Relaxed structures from a DFT study of HfCl4 adsorbed on bare IrO2(110)

They can include metastable forms and reference structures, such as a clean host or a free molecule. Learned potentials proposed many of the starting structures, and made any amorphous part.

A slab (Cl4HfIr36O72), relaxed in r2SCAN+rVV10 with the first 36 atoms held:
113
Lattice="11.395 0 0 -4.3741 10.5221 0 0 0 30" pbc="T T F"
O 0 0 5
O 8.767 1.754 5
O 6.139 3.507 5
O 3.51 5.261 5
O 0.882 7.015 5
O -1.746 8.768 5
O 2.398 0.747 6.21
Ir 4.383 0.877 6.21
Ir 10.081 0.877 6.21
O 6.369 1.006 6.21
O -0.23 2.501 6.21
Ir 1.755 2.631 6.21
Ir 7.453 2.631 6.21
O 3.741 2.76 6.21
O 8.537 4.255 6.21
Ir -0.873 4.384 6.21
Ir 4.824 4.384 6.21
O 1.113 4.513 6.21
O 5.908 6.008 6.21
Ir 2.196 6.138 6.21
Ir 7.894 6.138 6.21
O -1.516 6.267 6.21
O 3.28 7.762 6.21
Ir -0.432 7.891 6.21
Ir 5.266 7.891 6.21
O 7.251 8.021 6.21
O 0.652 9.516 6.21
Ir -3.06 9.645 6.21
Ir 2.638 9.645 6.21
O 4.623 9.774 6.21
O 0 0 7.419
O 8.767 1.754 7.419
O 6.139 3.507 7.419
O 3.51 5.261 7.419
O 0.882 7.015 7.419
O -1.746 8.768 7.419
O 4.253 0.689 8.129
O 1.631 2.436 8.129
O -0.966 4.242 8.131
O 7.794 5.993 8.129
O 5.171 7.745 8.128
O 2.542 9.503 8.13
O 6.745 1.574 9.286
O 4.118 3.325 9.292
Ir 0.408 3.454 9.345
O 1.492 5.079 9.286
Ir 9.17 5.219 9.346
O -1.138 6.837 9.303
Ir 6.548 6.966 9.35
O 7.628 8.586 9.302
Ir 3.927 8.717 9.346
O 5.004 10.342 9.303
Ir 1.286 10.471 9.345
O 1.949 0.074 9.438
Ir 3.033 1.7 9.352
Ir 8.729 1.703 9.368
O -0.68 1.833 9.436
Ir 6.106 3.453 9.352
O 8.092 3.587 9.407
Ir 3.473 5.21 9.352
O 5.461 5.338 9.4
Ir 0.851 6.96 9.368
O 2.834 7.094 9.406
Ir -1.781 8.716 9.372
O 0.206 8.844 9.436
Ir 6.985 10.47 9.372
O 4.433 0.94 10.573
O 1.794 2.7 10.572
O -0.818 4.466 10.56
O 7.891 6.133 10.565
O 5.263 7.887 10.565
O 2.691 9.726 10.56
O 8.689 1.636 11.329
O 6.081 3.368 11.297
O 3.404 5.154 11.296
O 0.804 6.898 11.328
O -1.822 8.653 11.327
O 6.944 10.407 11.327
Ir 4.742 4.262 12.446
O 5.831 5.893 12.434
O 2.323 0.635 12.521
Ir 4.309 0.773 12.485
O -0.296 2.397 12.54
Ir 1.688 2.522 12.485
O 3.667 2.651 12.547
O 8.486 4.137 12.469
Ir -0.937 4.278 12.464
Ir 7.823 6.018 12.541
O 3.191 7.67 12.469
Ir 5.182 7.78 12.541
O 0.581 9.415 12.54
Ir 2.564 9.546 12.463
Ir 10.014 0.764 12.563
O 6.303 0.905 12.636
Ir 7.419 2.517 12.554
O 1.045 4.415 12.636
Ir 2.104 6.063 12.554
O -1.582 6.159 12.59
Ir -0.511 7.787 12.562
O 7.175 7.907 12.58
Ir -3.139 9.527 12.559
O 4.548 9.672 12.591
O 8.724 1.674 13.725
O 0.826 6.945 13.725
O -1.803 8.688 13.717
O 6.969 10.439 13.717
O 6.062 3.504 13.766
O 3.535 5.189 13.765
Cl 7.692 5.761 14.854
Cl 4.994 7.559 14.854
Hf 5.094 4.786 15.085
Cl 3.808 2.862 15.725
Cl 5.457 5.328 17.334

A slab (Cl4HfIr36O72), relaxed in r2SCAN+rVV10 with the first 36 atoms held:
113
Lattice="11.395 0 0 -4.3741 10.5221 0 0 0 30" pbc="T T F"
O 0 0 5
O 8.767 1.754 5
O 6.139 3.507 5
O 3.51 5.261 5
O 0.882 7.015 5
O -1.746 8.768 5
O 2.398 0.747 6.21
Ir 4.383 0.877 6.21
Ir 10.081 0.877 6.21
O 6.369 1.006 6.21
O -0.23 2.501 6.21
Ir 1.755 2.631 6.21
Ir 7.453 2.631 6.21
O 3.741 2.76 6.21
O 8.537 4.255 6.21
Ir -0.873 4.384 6.21
Ir 4.824 4.384 6.21
O 1.113 4.513 6.21
O 5.908 6.008 6.21
Ir 2.196 6.138 6.21
Ir 7.894 6.138 6.21
O -1.516 6.267 6.21
O 3.28 7.762 6.21
Ir -0.432 7.891 6.21
Ir 5.266 7.891 6.21
O 7.251 8.021 6.21
O 0.652 9.516 6.21
Ir -3.06 9.645 6.21
Ir 2.638 9.645 6.21
O 4.623 9.774 6.21
O 0 0 7.419
O 8.767 1.754 7.419
O 6.139 3.507 7.419
O 3.51 5.261 7.419
O 0.882 7.015 7.419
O -1.746 8.768 7.419
O 4.511 1.065 8.126
O 1.847 2.774 8.13
O -0.789 4.517 8.13
O 7.984 6.265 8.13
O 5.363 8.031 8.13
O 2.762 9.835 8.126
Ir 5.73 0.049 9.345
O 2.019 0.18 9.301
Ir 3.105 1.803 9.341
O -0.61 1.94 9.297
Ir 0.469 3.567 9.347
O 8.161 3.691 9.309
O 5.536 5.442 9.297
Ir 6.624 7.064 9.347
O 2.902 7.194 9.301
Ir 3.984 8.82 9.341
O 0.272 8.947 9.29
Ir 0.032 0.057 9.369
O 6.816 1.675 9.436
Ir 8.805 1.803 9.361
O 4.187 3.429 9.421
Ir 6.17 3.561 9.362
O 1.564 5.184 9.415
Ir -2.151 5.315 9.353
Ir 3.551 5.312 9.369
O -1.067 6.941 9.402
Ir 0.919 7.067 9.366
O 7.697 8.695 9.415
Ir -1.712 8.822 9.366
O 5.07 10.444 9.421
O 4.322 0.791 10.562
O 1.711 2.565 10.559
O -0.852 4.423 10.572
O 7.921 6.172 10.572
O 5.222 7.826 10.559
O 2.582 9.556 10.562
O 0.071 0.121 11.332
O 8.863 1.844 11.302
O 6.185 3.631 11.302
O 3.595 5.373 11.332
O 0.961 7.128 11.321
O -1.671 8.885 11.32
Ir 4.464 1 12.472
O 6.438 1.11 12.526
Ir 7.514 2.722 12.451
Ir 1.85 2.766 12.462
Ir -0.777 4.509 12.544
O 1.218 4.64 12.51
Ir 7.972 6.275 12.544
O -1.432 6.393 12.502
Ir 5.354 8.031 12.462
O 7.328 8.167 12.509
Ir 2.72 9.767 12.472
O 2.478 0.88 12.591
Ir 10.193 1.005 12.567
O -0.132 2.627 12.558
O 3.832 2.886 12.575
O 8.609 4.364 12.637
Ir 4.9 4.537 12.567
O 5.987 6.148 12.559
Ir 2.283 6.269 12.558
O 3.372 7.887 12.592
Ir -0.353 8.009 12.551
O 0.728 9.63 12.568
Ir -2.972 9.776 12.558
O 4.704 9.907 12.574
O 0.08 0.114 13.726
O 3.584 5.379 13.726
O 0.969 7.144 13.708
O -1.659 8.898 13.708
O 8.787 1.976 13.766
O 6.337 3.611 13.767
Cl -0.777 4.461 14.87
Cl 7.929 6.258 14.869
Hf 8.102 3.606 15.059
Cl 9.107 2.225 16.691
Cl 6.444 4.013 16.693

A slab (Cl4HfIr36O72), relaxed in r2SCAN+rVV10 with the first 36 atoms held:
113
Lattice="11.395 0 0 -4.3741 10.5221 0 0 0 30" pbc="T T F"
O 0 0 5
O 8.767 1.754 5
O 6.139 3.507 5
O 3.51 5.261 5
O 0.882 7.015 5
O -1.746 8.768 5
O 2.398 0.747 6.21
Ir 4.383 0.877 6.21
Ir 10.081 0.877 6.21
O 6.369 1.006 6.21
O -0.23 2.501 6.21
Ir 1.755 2.631 6.21
Ir 7.453 2.631 6.21
O 3.741 2.76 6.21
O 8.537 4.255 6.21
Ir -0.873 4.384 6.21
Ir 4.824 4.384 6.21
O 1.113 4.513 6.21
O 5.908 6.008 6.21
Ir 2.196 6.138 6.21
Ir 7.894 6.138 6.21
O -1.516 6.267 6.21
O 3.28 7.762 6.21
Ir -0.432 7.891 6.21
Ir 5.266 7.891 6.21
O 7.251 8.021 6.21
O 0.652 9.516 6.21
Ir -3.06 9.645 6.21
Ir 2.638 9.645 6.21
O 4.623 9.774 6.21
O 0 0 7.419
O 8.767 1.754 7.419
O 6.139 3.507 7.419
O 3.51 5.261 7.419
O 0.882 7.015 7.419
O -1.746 8.768 7.419
O 4.344 0.817 8.134
O 1.66 2.49 8.124
O -0.926 4.294 8.13
O 7.83 6.052 8.129
O 5.196 7.796 8.134
O 2.58 9.549 8.133
O 6.767 1.596 9.334
Ir 3.039 1.733 9.343
O 4.13 3.352 9.311
Ir 0.432 3.469 9.349
O 1.509 5.098 9.321
Ir 9.19 5.233 9.338
O -1.122 6.858 9.314
O 7.644 8.613 9.332
O 5.016 10.363 9.332
Ir 1.317 10.491 9.348
O 1.968 0.099 9.394
Ir 8.748 1.727 9.371
O -0.663 1.851 9.393
Ir 6.117 3.482 9.367
O 8.104 3.61 9.402
Ir 3.494 5.231 9.355
O 5.478 5.364 9.386
Ir 0.859 6.986 9.357
Ir 6.553 6.996 9.351
O 2.847 7.114 9.39
Ir -1.76 8.739 9.367
Ir 3.933 8.741 9.361
O 0.223 8.871 9.382
Ir 7.003 10.492 9.367
O 4.409 0.922 10.551
O 1.753 2.62 10.57
O -0.844 4.43 10.559
O 7.929 6.184 10.555
O 5.256 7.883 10.582
O 2.631 9.633 10.58
O 8.735 1.709 11.326
O 6.105 3.462 11.328
O 3.489 5.183 11.3
O 0.813 6.962 11.303
O -1.771 8.717 11.33
O 6.991 10.47 11.321
Ir 2.136 6.045 12.447
O 2.381 0.709 12.516
Ir 4.354 0.861 12.457
O -0.266 2.447 12.494
Ir -0.898 4.329 12.469
O 1.062 4.445 12.549
O 5.914 5.968 12.518
Ir 7.889 6.103 12.464
O 0.61 9.508 12.521
Ir 2.602 9.637 12.548
Ir 10.053 0.83 12.552
O 6.331 1 12.555
Ir 1.726 2.585 12.569
Ir 7.434 2.598 12.56
O 3.725 2.739 12.578
O 8.518 4.221 12.55
Ir 4.84 4.349 12.559
O -1.524 6.228 12.626
O 3.246 7.713 12.617
Ir -0.468 7.889 12.565
Ir 5.271 7.858 12.552
O 7.259 7.985 12.553
Ir -3.08 9.616 12.556
O 4.599 9.743 12.552
O 8.757 1.732 13.714
O 6.138 3.499 13.727
O -1.763 8.753 13.729
O 6.993 10.478 13.704
O 3.499 5.359 13.804
O 0.976 7.021 13.812
Cl 1.674 2.566 14.833
Hf 2.794 7.016 14.78
Cl 5.262 7.742 14.916
Cl 2.5 9.576 14.912
Cl 2.367 6.389 16.967

A slab (Cl4HfIr36O72), relaxed in rev-vdW-DF2 with the first 36 atoms held:
113
Lattice="11.4679 0 0 -4.4021 10.5894 0 0 0 30.192" pbc="T T F"
O 0 0 5.032
O 8.823 1.765 5.032
O 6.178 3.529 5.032
O 3.533 5.295 5.032
O 0.888 7.06 5.032
O -1.757 8.824 5.032
O 2.413 0.752 6.25
Ir 4.411 0.883 6.25
Ir 10.146 0.883 6.25
O 6.41 1.012 6.25
O -0.232 2.517 6.25
Ir 1.766 2.648 6.25
Ir 7.501 2.648 6.25
O 3.765 2.778 6.25
O 8.592 4.282 6.25
Ir -0.879 4.412 6.25
Ir 4.855 4.412 6.25
O 1.12 4.542 6.25
O 5.946 6.046 6.25
Ir 2.21 6.177 6.25
Ir 7.944 6.177 6.25
O -1.526 6.307 6.25
O 3.301 7.812 6.25
Ir -0.435 7.941 6.25
Ir 5.3 7.941 6.25
O 7.297 8.072 6.25
O 0.656 9.577 6.25
Ir -3.08 9.707 6.25
Ir 2.655 9.707 6.25
O 4.653 9.837 6.25
O 0 0 7.467
O 8.823 1.765 7.467
O 6.178 3.529 7.467
O 3.533 5.295 7.467
O 0.888 7.06 7.467
O -1.757 8.824 7.467
O 4.245 0.639 8.193
O 1.605 2.398 8.193
O -1.029 4.191 8.197
O 7.785 5.947 8.199
O 5.149 7.708 8.198
O 2.508 9.482 8.196
O 6.765 1.549 9.321
O 4.121 3.312 9.328
O 1.478 5.077 9.321
O -1.169 6.845 9.339
O 7.653 8.606 9.338
O 5.012 10.373 9.339
Ir 3.03 1.676 9.416
Ir 8.761 1.68 9.43
Ir 0.388 3.44 9.411
Ir 6.122 3.441 9.415
Ir 3.472 5.209 9.415
Ir 9.207 5.215 9.414
Ir 0.833 6.97 9.43
Ir 6.566 6.976 9.418
Ir -1.815 8.736 9.434
Ir 3.926 8.739 9.414
Ir 1.27 10.503 9.411
Ir 7.006 10.503 9.434
O 1.938 0.04 9.53
O -0.708 1.808 9.53
O 8.119 3.573 9.502
O 5.471 5.334 9.492
O 2.827 7.103 9.501
O 0.183 8.865 9.53
O 4.452 0.936 10.643
O 1.8 2.704 10.642
O -0.829 4.477 10.631
O 7.929 6.148 10.643
O 5.279 7.917 10.643
O 2.694 9.776 10.631
O 8.703 1.587 11.408
O 6.075 3.327 11.375
O 3.385 5.122 11.374
O 0.769 6.88 11.406
O -1.873 8.65 11.402
O 6.949 10.416 11.402
Ir 4.728 4.223 12.536
O 5.826 5.868 12.505
O 2.298 0.581 12.631
Ir 4.293 0.711 12.576
Ir 10.034 0.705 12.649
O -0.337 2.351 12.646
Ir 1.654 2.472 12.576
Ir 7.42 2.467 12.641
O 8.502 4.098 12.564
Ir -0.985 4.238 12.556
Ir 2.074 6.034 12.641
Ir 7.831 5.99 12.625
O 3.166 7.658 12.564
Ir -0.557 7.771 12.648
Ir 5.17 7.766 12.625
O 0.544 9.416 12.646
Ir -3.202 9.525 12.642
Ir 2.534 9.542 12.556
O 6.297 0.842 12.741
O 3.645 2.599 12.666
O 1.006 4.374 12.741
O -1.637 6.127 12.692
O 7.176 7.89 12.666
O 4.529 9.666 12.693
O 8.735 1.618 13.819
O 0.786 6.923 13.819
O -1.86 8.675 13.81
O 6.968 10.437 13.81
O 6.057 3.461 13.859
O 3.515 5.156 13.858
Cl 7.689 5.731 14.946
Cl 4.985 7.535 14.946
Hf 5.088 4.76 15.194
Cl 3.821 2.863 15.904
Cl 5.492 5.362 17.432

A slab (Cl4HfIr36O72), relaxed in vdW-DF2 with the first 36 atoms held:
113
Lattice="11.7722 0 0 -4.5189 10.8703 0 0 0 30.993" pbc="T T F"
O 0 0 5.166
O 9.057 1.812 5.166
O 6.342 3.623 5.166
O 3.626 5.435 5.166
O 0.911 7.247 5.166
O -1.804 9.058 5.166
O 2.477 0.772 6.416
Ir 4.528 0.906 6.416
Ir 10.415 0.906 6.416
O 6.58 1.039 6.416
O -0.238 2.584 6.416
Ir 1.813 2.718 6.416
Ir 7.7 2.718 6.416
O 3.865 2.851 6.416
O 8.82 4.396 6.416
Ir -0.902 4.529 6.416
Ir 4.984 4.529 6.416
O 1.15 4.662 6.416
O 6.104 6.207 6.416
Ir 2.269 6.341 6.416
Ir 8.155 6.341 6.416
O -1.566 6.474 6.416
O 3.389 8.019 6.416
Ir -0.446 8.152 6.416
Ir 5.44 8.152 6.416
O 7.491 8.287 6.416
O 0.674 9.831 6.416
Ir -3.161 9.964 6.416
Ir 2.725 9.964 6.416
O 4.776 10.098 6.416
O 0 0 7.665
O 9.057 1.812 7.665
O 6.342 3.623 7.665
O 3.626 5.435 7.665
O 0.911 7.247 7.665
O -1.804 9.058 7.665
O 4.387 0.699 8.418
O 1.677 2.507 8.418
O -1.028 4.346 8.422
O 8.023 6.151 8.423
O 5.316 7.957 8.423
O 2.605 9.777 8.422
O 6.96 1.612 9.595
O 4.245 3.422 9.601
O 1.532 5.233 9.595
O -1.185 7.049 9.613
O 7.872 8.857 9.611
O 5.16 10.67 9.613
Ir 3.126 1.745 9.675
Ir 9.008 1.75 9.685
Ir 0.413 3.555 9.67
Ir 6.3 3.556 9.67
O 8.35 3.693 9.741
Ir 3.58 5.371 9.67
Ir 9.466 5.38 9.674
O 5.633 5.502 9.733
Ir 0.873 7.178 9.685
Ir 6.758 7.187 9.68
O 2.921 7.317 9.741
Ir -1.846 8.992 9.69
Ir 4.05 8.994 9.674
Ir 1.321 10.805 9.67
Ir 7.209 10.806 9.69
O 2.007 0.067 9.768
O -0.71 1.882 9.768
O 0.207 9.126 9.768
O 4.573 0.964 10.937
O 1.85 2.781 10.937
O -0.851 4.597 10.927
O 8.15 6.327 10.936
O 5.429 8.142 10.937
O 2.768 10.037 10.927
O 8.963 1.675 11.721
O 6.268 3.461 11.684
O 3.506 5.304 11.683
O 0.822 7.108 11.72
O -1.891 8.927 11.712
O 7.165 10.739 11.712
Ir 4.439 0.777 12.926
Ir 1.729 2.585 12.926
O 8.758 4.251 12.926
Ir -0.98 4.397 12.907
Ir 4.887 4.383 12.873
O 6.012 6.069 12.854
O 3.279 7.907 12.926
Ir 2.633 9.841 12.907
O 2.391 0.643 12.995
Ir 10.333 0.768 13.003
O -0.315 2.46 13.011
Ir 7.653 2.575 12.997
O 3.775 2.717 13.008
Ir 2.156 6.243 12.997
Ir 8.07 6.196 12.978
O -1.647 6.337 13.042
Ir -0.542 8.024 13.003
Ir 5.338 8.018 12.978
O 7.399 8.148 13.01
O 0.589 9.712 13.011
Ir -3.255 9.824 12.994
O 4.68 9.97 13.042
O 6.497 0.911 13.097
O 1.062 4.537 13.097
O 8.997 1.703 14.198
O 0.835 7.149 14.197
O -1.881 8.948 14.184
O 7.181 10.756 14.184
O 6.224 3.607 14.262
O 3.657 5.32 14.261
Cl 7.936 5.938 15.361
Cl 5.152 7.794 15.361
Hf 5.198 4.849 15.635
Cl 3.915 2.928 16.353
Cl 5.631 5.495 17.89

A slab (Cl4HfIr36O72), relaxed in rev-vdW-DF2 with the first 36 atoms held:
113
Lattice="11.4679 0 0 -4.4021 10.5894 0 0 0 30.192" pbc="T T F"
O 0 0 5.032
O 8.823 1.765 5.032
O 6.178 3.529 5.032
O 3.533 5.295 5.032
O 0.888 7.06 5.032
O -1.757 8.824 5.032
O 2.413 0.752 6.25
Ir 4.411 0.883 6.25
Ir 10.146 0.883 6.25
O 6.41 1.012 6.25
O -0.232 2.517 6.25
Ir 1.766 2.648 6.25
Ir 7.501 2.648 6.25
O 3.765 2.778 6.25
O 8.592 4.282 6.25
Ir -0.879 4.412 6.25
Ir 4.855 4.412 6.25
O 1.12 4.542 6.25
O 5.946 6.046 6.25
Ir 2.21 6.177 6.25
Ir 7.944 6.177 6.25
O -1.526 6.307 6.25
O 3.301 7.812 6.25
Ir -0.435 7.941 6.25
Ir 5.3 7.941 6.25
O 7.297 8.072 6.25
O 0.656 9.577 6.25
Ir -3.08 9.707 6.25
Ir 2.655 9.707 6.25
O 4.653 9.837 6.25
O 0 0 7.467
O 8.823 1.765 7.467
O 6.178 3.529 7.467
O 3.533 5.295 7.467
O 0.888 7.06 7.467
O -1.757 8.824 7.467
O 4.295 0.705 8.204
O 1.603 2.406 8.192
O -1.006 4.204 8.198
O 7.799 5.976 8.197
O 5.148 7.731 8.206
O 2.517 9.484 8.204
O 4.128 3.333 9.335
O 1.491 5.09 9.344
O -1.156 6.862 9.332
O 6.783 1.565 9.36
Ir 3.032 1.704 9.413
Ir 8.777 1.697 9.433
Ir 0.406 3.454 9.417
Ir 6.129 3.464 9.43
Ir 3.49 5.224 9.416
Ir 9.221 5.225 9.407
Ir 0.838 6.99 9.418
Ir 6.572 6.998 9.421
O 7.665 8.627 9.356
Ir -1.798 8.754 9.428
Ir 3.931 8.757 9.433
O 5.02 10.387 9.358
Ir 1.296 10.518 9.419
Ir 7.021 10.519 9.43
O 1.954 0.058 9.5
O -0.696 1.822 9.498
O 8.129 3.592 9.513
O 5.486 5.355 9.493
O 2.836 7.116 9.496
O 0.195 8.886 9.488
O 4.458 0.963 10.624
O -0.834 4.489 10.63
O 8.006 6.252 10.627
O 1.747 2.613 10.651
O 5.282 7.915 10.664
O 2.632 9.678 10.662
O 8.742 1.648 11.402
O 6.098 3.415 11.407
O 3.461 5.141 11.375
O 0.771 6.934 11.378
O -1.83 8.7 11.407
O 6.986 10.464 11.397
Ir 4.332 0.792 12.548
Ir 2.1 6.01 12.53
O 2.351 0.643 12.601
Ir 10.07 0.765 12.635
O -0.317 2.397 12.586
Ir 7.433 2.542 12.647
O 8.528 4.18 12.649
Ir -0.955 4.286 12.562
Ir 4.821 4.304 12.644
O 5.909 5.934 12.608
Ir 7.891 6.067 12.559
Ir 5.258 7.834 12.641
Ir -0.521 7.864 12.649
O 0.564 9.5 12.61
Ir -3.149 9.604 12.64
Ir 2.569 9.626 12.639
O 6.319 0.93 12.67
Ir 1.689 2.531 12.661
O 3.701 2.68 12.686
O 1.018 4.402 12.66
O -1.585 6.192 12.739
O 3.219 7.689 12.693
O 7.255 7.959 12.668
O 4.579 9.73 12.651
O 8.767 1.674 13.807
O 6.133 3.456 13.821
O -1.819 8.743 13.822
O 6.993 10.476 13.797
O 3.472 5.318 13.89
O 0.934 6.997 13.897
Cl 1.632 2.487 14.936
Hf 2.758 6.982 14.878
Cl 5.23 7.707 15.018
Cl 2.464 9.546 15.014
Cl 2.319 6.329 17.063

A slab (Cl4HfIr36O72), relaxed in vdW-DF2 with the first 36 atoms held:
113
Lattice="11.7722 0 0 -4.5189 10.8703 0 0 0 30.993" pbc="T T F"
O 0 0 5.166
O 9.057 1.812 5.166
O 6.342 3.623 5.166
O 3.626 5.435 5.166
O 0.911 7.247 5.166
O -1.804 9.058 5.166
O 2.477 0.772 6.416
Ir 4.528 0.906 6.416
Ir 10.415 0.906 6.416
O 6.58 1.039 6.416
O -0.238 2.584 6.416
Ir 1.813 2.718 6.416
Ir 7.7 2.718 6.416
O 3.865 2.851 6.416
O 8.82 4.396 6.416
Ir -0.902 4.529 6.416
Ir 4.984 4.529 6.416
O 1.15 4.662 6.416
O 6.104 6.207 6.416
Ir 2.269 6.341 6.416
Ir 8.155 6.341 6.416
O -1.566 6.474 6.416
O 3.389 8.019 6.416
Ir -0.446 8.152 6.416
Ir 5.44 8.152 6.416
O 7.491 8.287 6.416
O 0.674 9.831 6.416
Ir -3.161 9.964 6.416
Ir 2.725 9.964 6.416
O 4.776 10.098 6.416
O 0 0 7.665
O 9.057 1.812 7.665
O 6.342 3.623 7.665
O 3.626 5.435 7.665
O 0.911 7.247 7.665
O -1.804 9.058 7.665
O 4.434 0.761 8.428
O 1.677 2.515 8.417
O -1.006 4.356 8.421
O 8.033 6.177 8.42
O 5.312 7.978 8.432
O 2.612 9.778 8.431
O 6.975 1.624 9.629
O 4.25 3.439 9.605
O 1.543 5.242 9.612
O -1.175 7.061 9.603
O 7.88 8.874 9.626
O 5.165 10.681 9.628
O 2.02 0.081 9.741
Ir 3.125 1.769 9.673
Ir 9.023 1.762 9.688
O -0.7 1.891 9.739
Ir 0.432 3.564 9.676
Ir 6.303 3.576 9.684
Ir 3.595 5.382 9.67
Ir 9.478 5.383 9.664
O 5.645 5.519 9.735
Ir 0.873 7.196 9.671
Ir 6.758 7.205 9.68
O 2.925 7.326 9.739
Ir -1.831 9.006 9.682
Ir 4.05 9.01 9.694
O 0.215 9.142 9.73
Ir 1.345 10.816 9.679
Ir 7.221 10.818 9.685
O 8.358 3.709 9.752
O 4.57 0.979 10.919
O 1.802 2.695 10.944
O -0.861 4.6 10.923
O 8.214 6.41 10.922
O 5.429 8.136 10.959
O 2.71 9.945 10.957
O 8.996 1.727 11.71
O 6.282 3.542 11.718
O 3.575 5.314 11.679
O 0.815 7.152 11.683
O -1.854 8.965 11.718
O 7.195 10.776 11.705
Ir 4.468 0.846 12.895
O -0.308 2.491 12.948
Ir -0.96 4.432 12.91
Ir 2.173 6.195 12.86
Ir 8.123 6.26 12.907
O 2.435 0.691 12.964
Ir 10.357 0.817 12.984
O 6.508 0.99 13.017
Ir 1.754 2.629 13.016
Ir 7.652 2.641 12.998
O 3.822 2.783 13.036
O 8.776 4.322 13.013
Ir 4.973 4.448 12.996
O 1.064 4.55 12.996
O 6.088 6.121 12.968
Ir -0.517 8.107 13.002
Ir 5.42 8.074 12.989
O 7.473 8.203 13.015
O 0.598 9.785 12.97
Ir -3.212 9.89 12.992
Ir 2.658 9.915 12.986
O 4.723 10.021 12.997
O -1.607 6.39 13.092
O 3.324 7.922 13.085
O 9.015 1.742 14.18
O 6.311 3.573 14.197
O -1.849 9.001 14.197
O 7.197 10.783 14.17
O 3.555 5.499 14.283
O 0.998 7.187 14.292
Cl 1.704 2.603 15.349
Hf 2.84 7.18 15.3
Cl 5.372 7.926 15.445
Cl 2.542 9.807 15.442
Cl 2.398 6.519 17.518
